Relaxed structures from a DFT study of cyclo[C(CH2CH3)(SiCl3)CHCHCHCH] adsorbed on Si-terminated NiSi2(111)

They can include metastable forms and reference structures, such as a clean host or a free molecule. Learned potentials proposed many of the starting structures, and made any amorphous part.

A slab (C7Cl3H9Ni48Si97), relaxed in rev-vdW-DF2 with the first 72 atoms held:
164
Lattice="13.3188 0 0 -6.6594 11.5344 0 0 0 30" pbc="T T F"
Si 2.22 0 6
Si 8.879 0 6
Si -1.11 1.922 6
Si 5.549 1.922 6
Si 2.22 3.845 6
Si 8.879 3.845 6
Si -1.11 5.767 6
Si 5.55 5.767 6
Si -4.44 7.69 6
Si 2.22 7.69 6
Si -1.11 9.612 6
Si 5.55 9.612 6
Ni 4.44 0 6.785
Ni 11.099 0 6.785
Ni 1.11 1.922 6.785
Ni 7.769 1.922 6.785
Ni -2.22 3.845 6.785
Ni 4.44 3.845 6.785
Ni 1.11 5.767 6.785
Ni 7.769 5.767 6.785
Ni -2.22 7.69 6.785
Ni 4.44 7.69 6.785
Ni -5.549 9.612 6.785
Ni 1.11 9.612 6.785
Si 0 0 7.57
Si 6.659 0 7.57
Si 3.33 1.922 7.57
Si 9.989 1.922 7.57
Si 0 3.845 7.57
Si 6.659 3.845 7.57
Si -3.33 5.767 7.57
Si 3.33 5.767 7.57
Si 0 7.69 7.57
Si 6.659 7.69 7.57
Si -3.33 9.612 7.57
Si 3.33 9.612 7.57
Si 4.44 0 9.139
Si 11.099 0 9.139
Si 1.11 1.922 9.139
Si 7.769 1.922 9.139
Si -2.22 3.845 9.139
Si 4.44 3.845 9.139
Si 1.11 5.767 9.139
Si 7.769 5.767 9.139
Si -2.22 7.69 9.139
Si 4.44 7.69 9.139
Si -5.549 9.612 9.139
Si 1.11 9.612 9.139
Ni 0 0 9.924
Ni 6.659 0 9.924
Ni 3.33 1.922 9.924
Ni 9.989 1.922 9.924
Ni 0 3.845 9.924
Ni 6.659 3.845 9.924
Ni -3.33 5.767 9.924
Ni 3.33 5.767 9.924
Ni 0 7.69 9.924
Ni 6.659 7.69 9.924
Ni -3.33 9.612 9.924
Ni 3.33 9.612 9.924
Si 2.22 0 10.709
Si 8.879 0 10.709
Si -1.11 1.922 10.709
Si 5.549 1.922 10.709
Si 2.22 3.845 10.709
Si 8.879 3.845 10.709
Si -1.11 5.767 10.709
Si 5.55 5.767 10.709
Si -4.44 7.69 10.709
Si 2.22 7.69 10.709
Si -1.11 9.612 10.709
Si 5.55 9.612 10.709
Si 0.007 0.016 12.278
Si 6.668 0.004 12.279
Si 3.347 1.918 12.271
Si 9.988 1.926 12.288
Si 0.003 3.84 12.278
Si 6.661 3.853 12.275
Si -3.331 5.778 12.278
Si 3.34 5.778 12.279
Si 0.004 7.713 12.278
Si 6.659 7.703 12.275
Si -3.329 9.63 12.288
Si 3.345 9.641 12.272
Ni 2.237 3.822 13.036
Ni 2.238 7.732 13.035
Ni 2.216 0.023 13.09
Ni -1.109 1.924 13.071
Ni 5.567 1.923 13.067
Ni 8.873 3.854 13.066
Ni -1.111 5.776 13.053
Ni 5.552 5.775 13.068
Ni -4.446 7.7 13.063
Ni -1.107 9.624 13.072
Ni 5.562 9.629 13.068
Ni 2.217 11.533 13.091
Si 1.133 5.776 13.699
Si -2.222 3.847 13.843
Si 4.448 3.835 13.848
Si -2.224 7.698 13.842
Si 4.44 0.005 13.87
Si 11.099 0.005 13.874
Si 1.099 1.941 13.902
Si 7.776 1.923 13.868
Si 7.767 5.773 13.861
Si 4.446 7.707 13.851
Si -5.547 9.624 13.862
Si 1.103 9.609 13.898
Si 5.568 1.915 15.449
Si 2.249 3.823 15.434
Si 8.883 3.852 15.445
Si -1.075 5.776 15.434
Si 5.549 5.778 15.448
Si -4.435 7.702 15.443
Si 2.245 7.726 15.433
Si 2.199 0.052 15.476
Si 12.193 1.926 15.475
Si -1.123 9.624 15.479
Si 5.561 9.639 15.45
Si 2.201 11.506 15.481
Ni 1.217 5.773 15.904
Ni -2.217 3.865 16.141
Ni -2.212 7.682 16.142
Ni 4.424 0.03 16.18
Ni 7.785 1.916 16.181
Ni 1.069 1.988 16.237
Ni 4.471 3.829 16.155
Ni 7.771 5.778 16.174
Ni 4.464 7.722 16.16
Ni -5.542 9.64 16.172
Ni 1.072 9.567 16.228
Ni 4.421 11.524 16.185
Si -0.01 0.034 16.932
Si 3.311 1.951 16.921
Si 10.009 1.952 16.907
Si 6.671 3.846 16.888
Si -3.315 5.772 16.903
Si 3.34 5.769 16.857
Si 6.667 7.709 16.888
Si -3.325 9.612 16.88
Si 3.31 9.601 16.923
Si -0.006 11.524 16.932
Si 0.006 4.059 16.971
Si 0.024 7.511 16.982
C 0.1 5.008 18.705
C 0.331 6.58 18.709
H 1.417 6.775 18.804
H -1.859 8.29 18.893
H 0.989 4.519 19.153
H -0.406 9.183 19.359
C -1.084 4.839 19.605
H -1.609 3.888 19.711
C -1.156 8.46 19.728
C -0.46 7.102 19.965
C -1.397 5.962 20.271
H -2.484 9.957 20.533
C -1.926 9.079 20.891
H -2.211 6.052 20.992
Cl 1.924 8.956 21.12
H -2.655 8.378 21.324
Cl 2.129 5.659 21.396
Si 0.807 7.241 21.384
H -1.264 9.419 21.7
Cl -0.059 7.28 23.249

A slab (C7Cl3H9Ni48Si97), relaxed in rev-vdW-DF2 with the first 72 atoms held:
164
Lattice="13.3188 0 0 -6.6594 11.5344 0 0 0 30" pbc="T T F"
Si 2.22 0 6
Si 8.879 0 6
Si -1.11 1.922 6
Si 5.549 1.922 6
Si 2.22 3.845 6
Si 8.879 3.845 6
Si -1.11 5.767 6
Si 5.55 5.767 6
Si -4.44 7.69 6
Si 2.22 7.69 6
Si -1.11 9.612 6
Si 5.55 9.612 6
Ni 4.44 0 6.785
Ni 11.099 0 6.785
Ni 1.11 1.922 6.785
Ni 7.769 1.922 6.785
Ni -2.22 3.845 6.785
Ni 4.44 3.845 6.785
Ni 1.11 5.767 6.785
Ni 7.769 5.767 6.785
Ni -2.22 7.69 6.785
Ni 4.44 7.69 6.785
Ni -5.549 9.612 6.785
Ni 1.11 9.612 6.785
Si 0 0 7.57
Si 6.659 0 7.57
Si 3.33 1.922 7.57
Si 9.989 1.922 7.57
Si 0 3.845 7.57
Si 6.659 3.845 7.57
Si -3.33 5.767 7.57
Si 3.33 5.767 7.57
Si 0 7.69 7.57
Si 6.659 7.69 7.57
Si -3.33 9.612 7.57
Si 3.33 9.612 7.57
Si 4.44 0 9.139
Si 11.099 0 9.139
Si 1.11 1.922 9.139
Si 7.769 1.922 9.139
Si -2.22 3.845 9.139
Si 4.44 3.845 9.139
Si 1.11 5.767 9.139
Si 7.769 5.767 9.139
Si -2.22 7.69 9.139
Si 4.44 7.69 9.139
Si -5.549 9.612 9.139
Si 1.11 9.612 9.139
Ni 0 0 9.924
Ni 6.659 0 9.924
Ni 3.33 1.922 9.924
Ni 9.989 1.922 9.924
Ni 0 3.845 9.924
Ni 6.659 3.845 9.924
Ni -3.33 5.767 9.924
Ni 3.33 5.767 9.924
Ni 0 7.69 9.924
Ni 6.659 7.69 9.924
Ni -3.33 9.612 9.924
Ni 3.33 9.612 9.924
Si 2.22 0 10.709
Si 8.879 0 10.709
Si -1.11 1.922 10.709
Si 5.549 1.922 10.709
Si 2.22 3.845 10.709
Si 8.879 3.845 10.709
Si -1.11 5.767 10.709
Si 5.55 5.767 10.709
Si -4.44 7.69 10.709
Si 2.22 7.69 10.709
Si -1.11 9.612 10.709
Si 5.55 9.612 10.709
Si 0.009 0.017 12.279
Si 6.671 0.006 12.278
Si 3.339 1.938 12.274
Si 9.995 1.938 12.287
Si 6.674 3.84 12.271
Si 0.007 3.86 12.277
Si -3.327 5.779 12.277
Si 3.333 5.775 12.279
Si -0.012 7.7 12.271
Si 6.677 7.696 12.28
Si -3.313 9.625 12.287
Si 3.324 9.629 12.278
Ni 5.575 5.753 13.039
Ni 2.191 7.703 13.037
Ni 2.231 0.019 13.062
Ni 8.883 0.012 13.07
Ni -1.099 1.939 13.067
Ni 5.555 1.92 13.063
Ni 2.226 3.857 13.07
Ni 8.88 3.864 13.086
Ni -1.114 5.771 13.067
Ni -4.427 7.698 13.067
Ni -1.087 9.622 13.092
Ni 5.556 9.628 13.054
Si 4.431 7.683 13.711
Si 4.451 3.841 13.848
Si -5.541 9.622 13.834
Si 4.446 0.001 13.862
Si 11.102 0.012 13.852
Si 1.117 1.933 13.862
Si 7.772 1.927 13.866
Si -2.22 3.851 13.865
Si 1.101 5.777 13.854
Si 7.772 5.787 13.891
Si -2.212 7.696 13.87
Si 1.133 9.622 13.911
Si 2.229 0.008 15.441
Si -1.105 1.929 15.448
Si 5.561 1.919 15.442
Si 5.567 5.745 15.436
Si -1.12 5.777 15.45
Si 2.191 7.696 15.443
Si 5.536 9.599 15.437
Si 8.894 0.024 15.48
Si 2.228 3.861 15.45
Si 8.867 3.892 15.471
Si -4.413 7.712 15.47
Si -1.054 9.622 15.481
Ni 4.392 7.618 15.92
Ni -5.553 9.626 16.126
Ni 11.116 0.001 16.158
Ni 1.119 1.934 16.176
Ni 7.766 1.959 16.172
Ni 4.454 3.825 16.156
Ni 11.09 3.857 16.175
Ni 1.085 5.769 16.163
Ni 7.758 5.835 16.218
Ni -2.182 7.709 16.181
Ni 1.194 9.632 16.246
Ni -2.206 11.529 16.173
Si 6.679 0.014 16.913
Si 3.343 1.924 16.883
Si 9.998 1.923 16.887
Si -0.003 3.855 16.888
Si 6.663 3.885 16.916
Si -3.333 5.798 16.929
Si 3.335 5.774 16.869
Si 0.039 7.712 16.93
Si 6.51 7.776 16.933
Si -3.349 9.619 16.902
Si -6.647 11.53 16.9
Si 3.53 9.521 17.043
C 5.684 8.1 18.687
C 4.251 8.8 18.765
H 3.501 7.998 18.897
H 10.912 0.096 19.12
H 5.586 7.059 19.06
H 1.825 10.689 19.084
C 6.528 8.902 19.621
H 8.662 0.825 19.663
H 7.608 8.765 19.7
C 2.255 11.311 19.886
C 3.767 11.149 19.987
C 4.334 9.713 20.054
C 5.812 9.767 20.348
H 1.743 11.039 20.82
H 10.789 0.157 20.876
Cl 1.598 8.117 20.976
H 6.217 10.447 21.1
Si 3.518 8.709 21.457
Cl 4.556 6.973 21.832
Cl 3.455 9.808 23.196

A slab (C7Cl3H9Ni48Si97), relaxed in rev-vdW-DF2 with the first 72 atoms held:
164
Lattice="13.3188 0 0 -6.6594 11.5344 0 0 0 30" pbc="T T F"
Si 2.22 0 6
Si 8.879 0 6
Si -1.11 1.922 6
Si 5.549 1.922 6
Si 2.22 3.845 6
Si 8.879 3.845 6
Si -1.11 5.767 6
Si 5.55 5.767 6
Si -4.44 7.69 6
Si 2.22 7.69 6
Si -1.11 9.612 6
Si 5.55 9.612 6
Ni 4.44 0 6.785
Ni 11.099 0 6.785
Ni 1.11 1.922 6.785
Ni 7.769 1.922 6.785
Ni -2.22 3.845 6.785
Ni 4.44 3.845 6.785
Ni 1.11 5.767 6.785
Ni 7.769 5.767 6.785
Ni -2.22 7.69 6.785
Ni 4.44 7.69 6.785
Ni -5.549 9.612 6.785
Ni 1.11 9.612 6.785
Si 0 0 7.57
Si 6.659 0 7.57
Si 3.33 1.922 7.57
Si 9.989 1.922 7.57
Si 0 3.845 7.57
Si 6.659 3.845 7.57
Si -3.33 5.767 7.57
Si 3.33 5.767 7.57
Si 0 7.69 7.57
Si 6.659 7.69 7.57
Si -3.33 9.612 7.57
Si 3.33 9.612 7.57
Si 4.44 0 9.139
Si 11.099 0 9.139
Si 1.11 1.922 9.139
Si 7.769 1.922 9.139
Si -2.22 3.845 9.139
Si 4.44 3.845 9.139
Si 1.11 5.767 9.139
Si 7.769 5.767 9.139
Si -2.22 7.69 9.139
Si 4.44 7.69 9.139
Si -5.549 9.612 9.139
Si 1.11 9.612 9.139
Ni 0 0 9.924
Ni 6.659 0 9.924
Ni 3.33 1.922 9.924
Ni 9.989 1.922 9.924
Ni 0 3.845 9.924
Ni 6.659 3.845 9.924
Ni -3.33 5.767 9.924
Ni 3.33 5.767 9.924
Ni 0 7.69 9.924
Ni 6.659 7.69 9.924
Ni -3.33 9.612 9.924
Ni 3.33 9.612 9.924
Si 2.22 0 10.709
Si 8.879 0 10.709
Si -1.11 1.922 10.709
Si 5.549 1.922 10.709
Si 2.22 3.845 10.709
Si 8.879 3.845 10.709
Si -1.11 5.767 10.709
Si 5.55 5.767 10.709
Si -4.44 7.69 10.709
Si 2.22 7.69 10.709
Si -1.11 9.612 10.709
Si 5.55 9.612 10.709
Si 0.002 0.009 12.279
Si 6.665 0.013 12.278
Si 3.338 1.924 12.273
Si 10.005 1.95 12.273
Si 0.004 3.845 12.288
Si 6.67 3.852 12.275
Si -3.32 5.781 12.279
Si 3.339 5.772 12.279
Si -0.004 7.695 12.279
Si 6.675 7.699 12.287
Si -3.342 9.623 12.272
Si 3.349 9.629 12.279
Ni 8.906 0.035 13.033
Ni -1.136 9.618 13.036
Ni 2.216 0.013 13.071
Ni 5.558 1.927 13.065
Ni 12.208 1.916 13.089
Ni 2.233 3.839 13.059
Ni 8.883 3.864 13.069
Ni -1.107 5.773 13.07
Ni 5.559 5.768 13.066
Ni -4.42 7.697 13.09
Ni 2.23 7.697 13.055
Ni 5.562 9.621 13.069
Si 1.105 9.637 13.722
Si 1.117 5.764 13.828
Si 4.449 7.694 13.845
Si 4.432 0.002 13.854
Si 1.108 1.926 13.866
Si 7.782 1.932 13.854
Si -2.215 3.85 13.864
Si 4.449 3.841 13.855
Si 7.775 5.777 13.867
Si -2.201 7.691 13.901
Si -5.546 9.614 13.874
Si 4.438 11.521 13.9
Si 8.891 0.039 15.429
Si 5.56 1.924 15.445
Si 2.226 3.844 15.436
Si 8.891 3.874 15.449
Si 5.556 5.778 15.446
Si 2.214 7.729 15.434
Si -1.145 9.633 15.433
Si 2.207 0.009 15.454
Si 12.196 1.889 15.476
Si -1.095 5.764 15.476
Si -4.392 7.697 15.48
Si 5.563 9.606 15.481
Ni 1.057 9.712 15.935
Ni 1.133 5.773 16.115
Ni 4.435 7.695 16.142
Ni 4.417 0.021 16.165
Ni 1.095 1.927 16.18
Ni 7.78 1.957 16.165
Ni 4.45 3.844 16.165
Ni 11.102 3.832 16.17
Ni 7.782 5.792 16.181
Ni -2.149 7.691 16.233
Ni -5.517 9.612 16.183
Ni 4.412 11.473 16.227
Si 6.662 0.001 16.885
Si 3.324 1.931 16.887
Si 9.993 1.92 16.886
Si 0.019 3.879 16.899
Si 6.669 3.86 16.889
Si -3.298 5.778 16.931
Si 3.335 5.768 16.888
Si 6.638 7.702 16.907
Si -3.297 9.611 16.924
Si 6.647 11.519 16.933
Si 0.171 7.795 16.953
Si 3.123 9.512 17.032
H 8.978 0.04 18.7
C 1.001 8.102 18.721
C 2.41 8.821 18.779
H 3.175 8.055 18.992
H 1.1 7.068 19.106
H 3.916 11.152 19.329
C 0.138 8.918 19.622
C 2.856 11.256 19.615
H -0.933 8.732 19.733
C 2.289 9.864 19.96
H 9.73 1.779 20.224
C 0.817 9.873 20.272
C 9.378 0.829 20.656
H 8.334 0.977 20.966
H 0.38 10.565 20.994
Cl 5.245 9.202 21.061
Si 3.217 9.078 21.424
H 9.977 0.634 21.556
Cl 2.738 7.084 21.615
Cl 2.805 9.946 23.242
